Relaxed structures from a DFT study of SF6 adsorbed on bare bixbyite Y2O3(111)

They can include metastable forms and reference structures, such as a clean host or a free molecule. Learned potentials proposed many of the starting structures, and made any amorphous part.

A slab (F6O72SY48), relaxed in r2SCAN+rVV10 with the first 40 atoms held:
127
Lattice="14.9658 0 0 -7.4829 12.9608 0 0 0 29" pbc="T T F"
O -0.028 6.558 5
O -1.793 9.699 5
O 1.81 9.658 5.001
O 3.585 6.307 5.317
O -3.818 6.697 5.316
O 0.222 12.912 5.317
O 9.199 3.11 5.449
O 7.665 6.412 5.45
O 10.955 0.029 5.457
O 5.573 3.434 5.451
O 2.027 3.454 5.459
O 9.457 9.473 5.458
Y 7.277 2.026 5.811
Y 9.565 5.29 5.811
Y 5.596 5.64 5.811
Y -0.003 8.639 5.75
Y -1.866 5.791 5.893
Y 3.393 8.45 5.894
Y -1.538 11.675 5.894
Y 11.103 2.109 6.04
Y 3.754 2.286 6.041
Y 1.62 5.535 6.039
Y 7.582 8.562 6.041
Y -3.504 8.785 6.039
Y 1.873 11.597 6.039
Y 0.318 2.337 6.259
Y -5.621 11.512 6.259
Y 5.294 12.068 6.259
O 1.976 0.774 6.368
O 13.301 1.325 6.368
O 7.161 10.857 6.368
O 5.379 0.816 6.641
O 11.563 4.25 6.64
O 5.496 7.889 6.642
O -0.355 4.382 6.806
O 3.86 10.463 6.805
O -3.515 11.072 6.805
O -1.696 7.598 7.076
O 1.743 7.694 7.076
O -0.058 10.624 7.076
O 7.554 2.281 7.978
O 5.679 5.274 7.979
O 9.207 5.401 7.978
O 10.995 1.897 8.214
O 3.625 2.486 8.214
O 7.819 8.574 8.215
O 0.29 2.11 8.439
O 2.007 5.128 8.358
O -4.049 8.654 8.358
O -5.804 11.651 8.438
O 2.031 12.133 8.359
O 5.503 12.156 8.44
Y 2.135 0.875 8.833
Y 5.577 1.34 8.809
Y 13.133 1.412 8.834
Y 11.012 4.163 8.811
Y 5.852 7.457 8.809
Y 7.171 10.669 8.837
Y -0.003 4.318 9.017
Y 7.48 4.319 9.015
Y -3.744 10.8 9.015
Y 3.737 10.799 9.017
Y 9.108 1.18 9.225
Y 3.948 4.477 9.225
Y 1.826 7.225 9.2
Y 9.385 7.298 9.227
Y -2.142 7.76 9.203
Y 0.303 10.928 9.202
O -0.294 6.524 9.593
O 1.97 9.441 9.598
O -1.688 9.949 9.598
O -2.013 3.509 9.678
O 5.443 9.463 9.678
O -3.441 12.947 9.676
O 7.139 0.062 9.822
O 11.333 6.153 9.824
O 3.965 6.74 9.822
O 5.753 3.237 10.057
O 9.28 3.363 10.057
O 7.406 6.354 10.056
O 13.216 0.943 10.961
O 1.687 1.035 10.96
O 7.535 10.974 10.964
O 0.347 4.253 11.229
O -3.982 10.536 11.218
O 3.615 11.135 11.23
O 9.46 0.747 11.395
O 3.396 4.387 11.394
O 9.58 7.821 11.396
O 1.658 7.311 11.669
O -1.975 7.859 11.654
O 0.308 10.737 11.674
Y -0.324 6.3 11.773
Y 2.179 9.53 11.776
Y -1.878 10.081 11.78
Y 7.374 0.073 11.994
Y -1.627 3.103 11.996
Y 11.206 6.357 12.007
Y 3.857 6.529 11.994
Y 5.602 10.001 11.994
Y -3.989 12.812 11.992
Y 11.565 0.187 12.14
Y 1.858 2.845 12.139
Y 9.02 9.918 12.144
Y 9.362 2.997 12.223
Y 5.393 3.347 12.223
Y 7.682 6.609 12.221
Y 7.48 12.956 12.287
O 7.292 2.223 12.589
O -2.031 5.184 12.584
O 9.384 5.203 12.591
O 5.759 5.526 12.59
O 4.001 8.609 12.581
O -1.985 12.123 12.582
O 3.809 1.939 12.719
O 11.373 2.33 12.72
O 7.248 8.683 12.715
O 0.022 2.078 13.037
O -5.695 11.895 13.046
O 5.664 11.94 13.039
F -3.562 9.53 13.996
F -3.762 7.381 14.583
F 9.486 8.78 14.831
S -3.983 8.771 15.343
F -2.48 8.745 15.784
F -4.195 10.138 16.048
F -4.406 7.994 16.625

A slab (F6O72SY48), relaxed in r2SCAN+rVV10 with the first 40 atoms held:
127
Lattice="14.9658 0 0 -7.4829 12.9608 0 0 0 29" pbc="T T F"
O -0.028 6.558 5
O -1.793 9.699 5
O 1.81 9.658 5.001
O 3.585 6.307 5.317
O -3.818 6.697 5.316
O 0.222 12.912 5.317
O 9.199 3.11 5.449
O 7.665 6.412 5.45
O 10.955 0.029 5.457
O 5.573 3.434 5.451
O 2.027 3.454 5.459
O 9.457 9.473 5.458
Y 7.277 2.026 5.811
Y 9.565 5.29 5.811
Y 5.596 5.64 5.811
Y -0.003 8.639 5.75
Y -1.866 5.791 5.893
Y 3.393 8.45 5.894
Y -1.538 11.675 5.894
Y 11.103 2.109 6.04
Y 3.754 2.286 6.041
Y 1.62 5.535 6.039
Y 7.582 8.562 6.041
Y -3.504 8.785 6.039
Y 1.873 11.597 6.039
Y 0.318 2.337 6.259
Y -5.621 11.512 6.259
Y 5.294 12.068 6.259
O 1.976 0.774 6.368
O 13.301 1.325 6.368
O 7.161 10.857 6.368
O 5.379 0.816 6.641
O 11.563 4.25 6.64
O 5.496 7.889 6.642
O -0.355 4.382 6.806
O 3.86 10.463 6.805
O -3.515 11.072 6.805
O -1.696 7.598 7.076
O 1.743 7.694 7.076
O -0.058 10.624 7.076
O 7.556 2.279 7.977
O 5.685 5.275 7.976
O 9.209 5.402 7.979
O 10.996 1.898 8.214
O 3.626 2.481 8.212
O 7.818 8.574 8.215
O 0.29 2.111 8.439
O 2.005 5.128 8.355
O -4.049 8.654 8.359
O -5.803 11.649 8.44
O 2.033 12.134 8.358
O 5.504 12.157 8.439
Y 2.135 0.876 8.837
Y 5.578 1.337 8.808
Y 13.135 1.412 8.833
Y 11.013 4.161 8.809
Y 5.848 7.456 8.811
Y 7.17 10.669 8.835
Y -0.003 4.322 9.019
Y 7.482 4.318 9.014
Y -3.745 10.799 9.019
Y 3.739 10.798 9.017
Y 9.11 1.18 9.224
Y 3.95 4.476 9.213
Y 1.824 7.225 9.203
Y 9.382 7.299 9.226
Y -2.14 7.76 9.202
Y 0.307 10.928 9.2
O -0.298 6.525 9.599
O 1.973 9.444 9.593
O -1.686 9.947 9.598
O -2.013 3.508 9.677
O 5.444 9.464 9.679
O -3.44 12.944 9.68
O 7.142 0.062 9.821
O 11.333 6.153 9.822
O 3.963 6.738 9.822
O 5.76 3.233 10.05
O 9.283 3.364 10.056
O 7.405 6.353 10.058
O 13.219 0.944 10.961
O 1.69 1.038 10.964
O 7.533 10.974 10.962
O 0.345 4.257 11.233
O -3.976 10.528 11.232
O 3.619 11.132 11.231
O 9.464 0.747 11.394
O 3.405 4.371 11.363
O 9.577 7.821 11.395
O 1.656 7.317 11.651
O -1.984 7.863 11.677
O 0.316 10.739 11.671
Y -0.324 6.299 11.787
Y 2.183 9.526 11.772
Y -1.868 10.086 11.777
Y 7.379 0.074 11.993
Y -1.627 3.102 11.994
Y 11.202 6.351 11.994
Y 3.838 6.514 11.998
Y 5.601 9.997 11.997
Y -3.987 12.815 11.998
Y 11.567 0.186 12.139
Y 1.863 2.855 12.139
Y 9.013 9.922 12.141
Y 9.364 2.997 12.223
Y 5.393 3.346 12.215
Y 7.675 6.608 12.224
Y -0.001 0.001 12.287
O 7.294 2.224 12.586
O -2.041 5.179 12.577
O 9.381 5.204 12.589
O 5.75 5.523 12.594
O 4.003 8.599 12.58
O -1.98 12.125 12.58
O 3.809 1.943 12.729
O 11.375 2.328 12.721
O 7.254 8.684 12.723
O 0.024 2.084 13.043
O -5.697 11.897 13.04
O 5.666 11.939 13.037
F 2.293 5.013 13.985
F 0.379 6.085 14.468
F 2.334 6.93 15.113
S 1.604 5.556 15.346
F 0.883 4.186 15.502
F 2.828 5.034 16.162
F 0.924 6.109 16.634

A slab (F6O72SY48), relaxed in r2SCAN+rVV10 with the first 40 atoms held:
127
Lattice="14.9658 0 0 -7.4829 12.9608 0 0 0 29" pbc="T T F"
O -0.028 6.558 5
O -1.793 9.699 5
O 1.81 9.658 5.001
O 3.585 6.307 5.317
O -3.818 6.697 5.316
O 0.222 12.912 5.317
O 9.199 3.11 5.449
O 7.665 6.412 5.45
O 10.955 0.029 5.457
O 5.573 3.434 5.451
O 2.027 3.454 5.459
O 9.457 9.473 5.458
Y 7.277 2.026 5.811
Y 9.565 5.29 5.811
Y 5.596 5.64 5.811
Y -0.003 8.639 5.75
Y -1.866 5.791 5.893
Y 3.393 8.45 5.894
Y -1.538 11.675 5.894
Y 11.103 2.109 6.04
Y 3.754 2.286 6.041
Y 1.62 5.535 6.039
Y 7.582 8.562 6.041
Y -3.504 8.785 6.039
Y 1.873 11.597 6.039
Y 0.318 2.337 6.259
Y -5.621 11.512 6.259
Y 5.294 12.068 6.259
O 1.976 0.774 6.368
O 13.301 1.325 6.368
O 7.161 10.857 6.368
O 5.379 0.816 6.641
O 11.563 4.25 6.64
O 5.496 7.889 6.642
O -0.355 4.382 6.806
O 3.86 10.463 6.805
O -3.515 11.072 6.805
O -1.696 7.598 7.076
O 1.743 7.694 7.076
O -0.058 10.624 7.076
O 7.552 2.282 7.978
O 5.678 5.273 7.979
O 9.207 5.401 7.978
O 10.996 1.898 8.214
O 3.625 2.485 8.215
O 7.819 8.574 8.214
O 0.29 2.112 8.439
O 2.006 5.129 8.359
O -4.05 8.653 8.357
O -5.804 11.65 8.439
O 2.033 12.134 8.357
O 5.505 12.157 8.438
Y 2.135 0.876 8.835
Y 5.578 1.337 8.811
Y 13.134 1.412 8.836
Y 11.011 4.16 8.809
Y 5.851 7.456 8.809
Y 7.169 10.669 8.834
Y -0.003 4.32 9.017
Y 7.479 4.318 9.015
Y -3.745 10.799 9.017
Y 3.737 10.797 9.016
Y 9.107 1.179 9.225
Y 3.948 4.477 9.226
Y 1.826 7.229 9.202
Y 9.382 7.298 9.225
Y -2.142 7.761 9.2
Y 0.306 10.93 9.204
O -0.295 6.528 9.598
O 1.975 9.442 9.598
O -1.69 9.947 9.592
O -2.012 3.511 9.677
O 5.446 9.463 9.677
O -3.441 12.944 9.678
O 7.141 0.064 9.823
O 11.334 6.152 9.821
O 3.964 6.74 9.822
O 5.753 3.236 10.058
O 9.279 3.365 10.055
O 7.406 6.355 10.057
O 13.22 0.945 10.962
O 1.689 1.038 10.962
O 7.532 10.976 10.961
O 0.349 4.256 11.231
O -3.977 10.528 11.229
O 3.624 11.136 11.223
O 9.463 0.749 11.39
O 3.397 4.388 11.396
O 9.581 7.821 11.395
O 0.308 10.735 11.65
O 1.658 7.317 11.674
O -1.984 7.863 11.669
Y -0.323 6.303 11.777
Y 2.183 9.539 11.782
Y -1.868 10.086 11.772
Y 7.384 0.071 12.005
Y -1.625 3.104 11.994
Y 11.206 6.35 11.994
Y 3.856 6.531 11.994
Y 5.603 10.003 11.993
Y -3.985 12.812 11.997
Y 11.56 0.187 12.139
Y 1.86 2.846 12.14
Y 9.014 9.924 12.139
Y 9.363 2.998 12.22
Y 5.395 3.348 12.224
Y 7.682 6.611 12.223
Y 14.96 -0.001 12.287
O 7.295 2.224 12.594
O -2.031 5.185 12.581
O 9.385 5.204 12.589
O 5.76 5.527 12.59
O 4.007 8.611 12.58
O -1.98 12.122 12.583
O 3.812 1.94 12.721
O 11.375 2.337 12.713
O 7.254 8.687 12.72
O 0.023 2.08 13.039
O -5.697 11.897 13.038
O 5.661 11.94 13.044
F 2.529 10.944 14.212
F 0.74 12.243 14.542
F 10.271 0.165 14.605
S 2.069 11.935 15.374
F 1.331 10.751 16.083
F 3.378 11.629 16.151
F 1.599 12.929 16.479

A slab (F6O72SY48), relaxed in r2SCAN+rVV10 with the first 40 atoms held:
127
Lattice="14.9658 0 0 -7.4829 12.9608 0 0 0 29" pbc="T T F"
O -0.028 6.558 5
O -1.793 9.699 5
O 1.81 9.658 5.001
O 3.585 6.307 5.317
O -3.818 6.697 5.316
O 0.222 12.912 5.317
O 9.199 3.11 5.449
O 7.665 6.412 5.45
O 10.955 0.029 5.457
O 5.573 3.434 5.451
O 2.027 3.454 5.459
O 9.457 9.473 5.458
Y 7.277 2.026 5.811
Y 9.565 5.29 5.811
Y 5.596 5.64 5.811
Y -0.003 8.639 5.75
Y -1.866 5.791 5.893
Y 3.393 8.45 5.894
Y -1.538 11.675 5.894
Y 11.103 2.109 6.04
Y 3.754 2.286 6.041
Y 1.62 5.535 6.039
Y 7.582 8.562 6.041
Y -3.504 8.785 6.039
Y 1.873 11.597 6.039
Y 0.318 2.337 6.259
Y -5.621 11.512 6.259
Y 5.294 12.068 6.259
O 1.976 0.774 6.368
O 13.301 1.325 6.368
O 7.161 10.857 6.368
O 5.379 0.816 6.641
O 11.563 4.25 6.64
O 5.496 7.889 6.642
O -0.355 4.382 6.806
O 3.86 10.463 6.805
O -3.515 11.072 6.805
O -1.696 7.598 7.076
O 1.743 7.694 7.076
O -0.058 10.624 7.076
O 7.554 2.281 7.978
O 5.682 5.273 7.978
O 9.208 5.401 7.979
O 10.995 1.898 8.213
O 3.626 2.483 8.214
O 7.819 8.573 8.214
O 0.29 2.111 8.439
O 2.005 5.127 8.358
O -4.048 8.654 8.359
O -5.803 11.649 8.439
O 2.032 12.136 8.357
O 5.505 12.157 8.438
Y 2.135 0.875 8.835
Y 5.577 1.339 8.809
Y 13.134 1.412 8.832
Y 11.011 4.161 8.808
Y 5.849 7.455 8.81
Y 7.17 10.667 8.834
Y -0.003 4.322 9.019
Y 7.48 4.318 9.016
Y -3.745 10.798 9.018
Y 3.738 10.8 9.016
Y 9.109 1.181 9.225
Y 3.947 4.478 9.223
Y 1.826 7.226 9.204
Y 9.383 7.298 9.226
Y -2.139 7.759 9.202
Y 0.306 10.93 9.199
O -0.299 6.523 9.6
O 1.973 9.447 9.589
O -1.686 9.947 9.598
O -2.014 3.509 9.678
O 5.443 9.463 9.678
O -3.44 12.944 9.679
O 7.141 0.064 9.821
O 11.335 6.152 9.823
O 3.965 6.737 9.82
O 5.754 3.235 10.056
O 9.281 3.364 10.057
O 7.407 6.354 10.057
O 13.214 0.941 10.957
O 1.691 1.036 10.961
O 7.533 10.97 10.96
O 0.346 4.256 11.234
O -3.976 10.527 11.231
O 3.619 11.133 11.229
O 9.461 0.747 11.395
O 3.396 4.379 11.386
O 9.581 7.819 11.396
O 1.661 7.322 11.634
O -1.981 7.862 11.677
O 0.314 10.741 11.67
Y -0.318 6.301 11.787
Y 2.182 9.529 11.769
Y -1.868 10.085 11.777
Y 7.376 0.076 11.993
Y -1.63 3.102 11.99
Y 11.207 6.349 11.995
Y 3.846 6.523 12.001
Y 5.6 9.996 11.996
Y -3.988 12.814 11.998
Y 11.565 0.186 12.139
Y 1.858 2.849 12.141
Y 9.014 9.92 12.14
Y 9.362 2.997 12.223
Y 5.391 3.348 12.222
Y 7.68 6.608 12.223
Y 7.479 12.955 12.28
O 7.292 2.225 12.588
O -2.032 5.181 12.585
O 9.386 5.203 12.59
O 5.757 5.524 12.588
O 3.999 8.606 12.585
O -1.982 12.125 12.581
O 3.806 1.942 12.731
O 11.373 2.329 12.72
O 7.253 8.683 12.721
O 0.014 2.071 13.031
O -5.698 11.895 13.037
O 5.664 11.937 13.035
F 2.837 5.744 14.428
F 0.685 6.368 14.42
F 1.222 4.209 14.556
S 1.591 5.493 15.403
F 1.962 6.791 16.188
F 2.503 4.636 16.332
F 0.359 5.251 16.323

A slab (F6O72SY48), relaxed in r2SCAN+rVV10 with the first 40 atoms held:
127
Lattice="14.9658 0 0 -7.4829 12.9608 0 0 0 29" pbc="T T F"
O -0.028 6.558 5
O -1.793 9.699 5
O 1.81 9.658 5.001
O 3.585 6.307 5.317
O -3.818 6.697 5.316
O 0.222 12.912 5.317
O 9.199 3.11 5.449
O 7.665 6.412 5.45
O 10.955 0.029 5.457
O 5.573 3.434 5.451
O 2.027 3.454 5.459
O 9.457 9.473 5.458
Y 7.277 2.026 5.811
Y 9.565 5.29 5.811
Y 5.596 5.64 5.811
Y -0.003 8.639 5.75
Y -1.866 5.791 5.893
Y 3.393 8.45 5.894
Y -1.538 11.675 5.894
Y 11.103 2.109 6.04
Y 3.754 2.286 6.041
Y 1.62 5.535 6.039
Y 7.582 8.562 6.041
Y -3.504 8.785 6.039
Y 1.873 11.597 6.039
Y 0.318 2.337 6.259
Y -5.621 11.512 6.259
Y 5.294 12.068 6.259
O 1.976 0.774 6.368
O 13.301 1.325 6.368
O 7.161 10.857 6.368
O 5.379 0.816 6.641
O 11.563 4.25 6.64
O 5.496 7.889 6.642
O -0.355 4.382 6.806
O 3.86 10.463 6.805
O -3.515 11.072 6.805
O -1.696 7.598 7.076
O 1.743 7.694 7.076
O -0.058 10.624 7.076
O 7.568 2.28 7.956
O 5.712 5.282 7.953
O 9.211 5.403 7.963
O 11.002 1.899 8.203
O 3.629 2.463 8.196
O 7.807 8.575 8.21
O 1.997 5.128 8.33
O 2.042 12.144 8.344
O 0.283 2.112 8.444
O -4.055 8.66 8.357
O 5.506 12.157 8.439
O -5.798 11.663 8.451
Y 5.587 1.336 8.809
Y 13.135 1.411 8.832
Y 11.01 4.16 8.807
Y 5.82 7.441 8.842
Y 7.172 10.668 8.831
Y 2.131 0.902 8.88
Y 7.49 4.318 8.997
Y 3.717 10.789 9.043
Y 0.008 4.351 9.053
Y -3.725 10.787 9.054
Y 9.113 1.183 9.209
Y 3.96 4.476 9.158
Y 1.844 7.244 9.233
Y 9.37 7.3 9.212
Y -2.138 7.741 9.23
Y 0.305 10.929 9.213
O -0.294 6.531 9.649
O 1.977 9.466 9.599
O -1.685 9.929 9.621
O -2.015 3.505 9.679
O 5.448 9.471 9.685
O -3.447 12.951 9.708
O 7.157 0.101 9.807
O 11.292 6.138 9.805
O 3.961 6.68 9.835
O 5.801 3.223 10.013
O 9.287 3.361 10.046
O 7.404 6.349 10.048
O 13.207 0.939 10.973
O 1.721 1.125 11.032
O 7.551 10.964 10.966
O 3.472 4.23 11.241
O 0.329 4.275 11.255
O -3.952 10.507 11.282
O 3.625 11.125 11.271
O 9.495 0.756 11.388
O 9.545 7.826 11.393
O 1.688 7.335 11.508
O 0.308 10.831 11.502
O -2.091 7.813 11.562
Y -1.757 10.01 11.847
Y -0.284 6.4 11.904
Y 2.107 9.51 11.878
Y 7.414 0.047 11.98
Y -1.628 3.136 11.972
Y 11.191 6.354 11.971
Y 5.577 9.953 11.981
Y -3.966 12.835 12
Y 3.663 6.37 12.11
Y 0.023 0.028 12.245
Y 11.561 0.166 12.18
Y 9.358 3.007 12.213
Y 5.43 3.341 12.177
Y 7.627 6.582 12.217
Y 9.027 9.917 12.157
Y 1.881 3.062 12.338
O 4 8.52 12.521
O 7.317 2.216 12.562
O -2.041 5.201 12.572
O 9.343 5.202 12.568
O 5.727 5.489 12.566
O -1.963 12.115 12.556
O 11.376 2.337 12.712
O 7.252 8.678 12.725
O 3.834 1.957 12.764
O -0.001 2.097 13.041
O -5.688 11.908 13.029
O 5.698 11.927 13.019
F -0.096 8.663 13.212
F 2.172 5.148 13.388
F 1.875 10.607 13.997
F -0.336 10.639 14.702
S 0.732 9.56 15.083
F -0.372 8.803 15.987
F 1.275 10.369 16.318

A slab (F6O72SY48, net moment 2 μB), relaxed in r2SCAN+rVV10 with the first 40 atoms held:
127
Lattice="14.9658 0 0 -7.4829 12.9608 0 0 0 29" pbc="T T F"
O -0.028 6.558 5
O -1.793 9.699 5
O 1.81 9.658 5.001
O 3.585 6.307 5.317
O -3.818 6.697 5.316
O 0.222 12.912 5.317
O 9.199 3.11 5.449
O 7.665 6.412 5.45
O 10.955 0.029 5.457
O 5.573 3.434 5.451
O 2.027 3.454 5.459
O 9.457 9.473 5.458
Y 7.277 2.026 5.811
Y 9.565 5.29 5.811
Y 5.596 5.64 5.811
Y -0.003 8.639 5.75
Y -1.866 5.791 5.893
Y 3.393 8.45 5.894
Y -1.538 11.675 5.894
Y 11.103 2.109 6.04
Y 3.754 2.286 6.041
Y 1.62 5.535 6.039
Y 7.582 8.562 6.041
Y -3.504 8.785 6.039
Y 1.873 11.597 6.039
Y 0.318 2.337 6.259
Y -5.621 11.512 6.259
Y 5.294 12.068 6.259
O 1.976 0.774 6.368
O 13.301 1.325 6.368
O 7.161 10.857 6.368
O 5.379 0.816 6.641
O 11.563 4.25 6.64
O 5.496 7.889 6.642
O -0.355 4.382 6.806
O 3.86 10.463 6.805
O -3.515 11.072 6.805
O -1.696 7.598 7.076
O 1.743 7.694 7.076
O -0.058 10.624 7.076
O 7.569 2.285 7.955
O 5.691 5.269 7.96
O 9.216 5.41 7.964
O 11.003 1.899 8.208
O 3.635 2.463 8.202
O 7.798 8.572 8.217
O 1.998 5.116 8.363
O -4.057 8.667 8.362
O 2.051 12.145 8.362
O 5.509 12.153 8.444
O 0.276 2.11 8.453
O -5.806 11.665 8.46
Y 5.592 1.335 8.794
Y 13.127 1.407 8.831
Y 11.015 4.168 8.799
Y 5.815 7.423 8.826
Y 7.17 10.663 8.823
Y 2.131 0.909 8.87
Y 7.501 4.327 8.975
Y -0.011 4.356 9.041
Y -3.721 10.789 9.031
Y 3.723 10.795 9.032
Y 9.109 1.192 9.196
Y 3.962 4.452 9.172
Y 1.842 7.238 9.229
Y 9.374 7.308 9.209
Y -2.138 7.753 9.217
Y 0.309 10.932 9.208
O -0.297 6.539 9.644
O 1.997 9.475 9.623
O -1.684 9.942 9.621
O 12.94 3.492 9.697
O 5.435 9.44 9.687
O -3.446 12.955 9.694
O 7.153 0.104 9.802
O 11.301 6.144 9.805
O 3.958 6.632 9.878
O 5.831 3.23 10.019
O 9.286 3.372 10.043
O 7.401 6.349 10.043
O 13.163 0.902 10.989
O 1.732 1.14 11.035
O 7.503 10.984 10.966
O 3.498 4.103 11.296
O 0.302 4.29 11.255
O -3.957 10.552 11.269
O 3.693 11.136 11.306
O 9.487 0.766 11.369
O 9.541 7.845 11.377
O 1.681 7.333 11.509
O 0.309 10.845 11.507
O -2.09 7.843 11.564
Y -1.765 10.039 11.837
Y -0.31 6.421 11.896
Y 2.096 9.494 11.886
Y 5.566 9.845 11.942
Y -3.985 12.776 11.94
Y 7.399 0.057 11.973
Y -1.666 3.161 11.991
Y 11.191 6.378 11.968
Y 3.651 6.379 12.127
Y 9.009 9.937 12.133
Y 0.062 0.083 12.176
Y 11.47 0.24 12.163
Y 9.358 3.04 12.21
Y 5.536 3.413 12.167
Y 7.657 6.62 12.206
Y 1.755 3.105 12.347
O 3.987 8.491 12.536
O 7.337 2.229 12.602
O -2.053 5.221 12.583
O 9.341 5.221 12.573
O 5.741 5.527 12.559
O -1.982 12.16 12.565
O 11.351 2.353 12.738
O 7.256 8.699 12.743
O 3.857 2.037 12.755
O -0.053 2.089 13.045
O -5.718 11.938 13.009
O 5.641 11.888 13.059
F -0.07 8.682 13.217
F 2.141 5.148 13.385
F 1.894 10.619 14
F -0.324 10.656 14.693
S 0.737 9.572 15.079
F -0.376 8.814 15.971
F 1.269 10.381 16.322
